Relaxed crystal structures

TlIn5S7 (P21/m), relaxed in r2SCAN+rVV10:
{"group": "P2_1/m", "cell": {"a": 9.102, "b": 3.889, "c": 17.383, "beta": 102.11}, "sites": [["Tl", "2e", 0.032, 0.25, 0.2262], ["In", "2e", 0.1725, 0.25, 0.0326], ["In", "2e", 0.4392, 0.25, 0.3822], ["In", "2e", 0.4747, 0.25, 0.8973], ["In", "2e", 0.6821, 0.25, 0.31], ["In", "2e", 0.8544, 0.25, 0.5454], ["S", "2e", 0.2579, 0.25, 0.7726], ["S", "2e", 0.3371, 0.25, 0.5077], ["S", "2e", 0.386, 0.25, 0.1528], ["S", "2e", 0.6697, 0.25, 0.0326], ["S", "2e", 0.7394, 0.25, 0.6704], ["S", "2e", 0.9441, 0.25, 0.4099], ["S", "2e", 0.9642, 0.25, 0.9111]]}

NaInS2 (I-42d), relaxed in r2SCAN+rVV10:
{"group": "I-42d", "cell": {"a": 6.55, "c": 9.574}, "sites": [["Na", "4a", 0, 0, 0], ["In", "4b", 0, 0, 0.5], ["S", "8d", 0.2864, 0.25, 0.125]]}
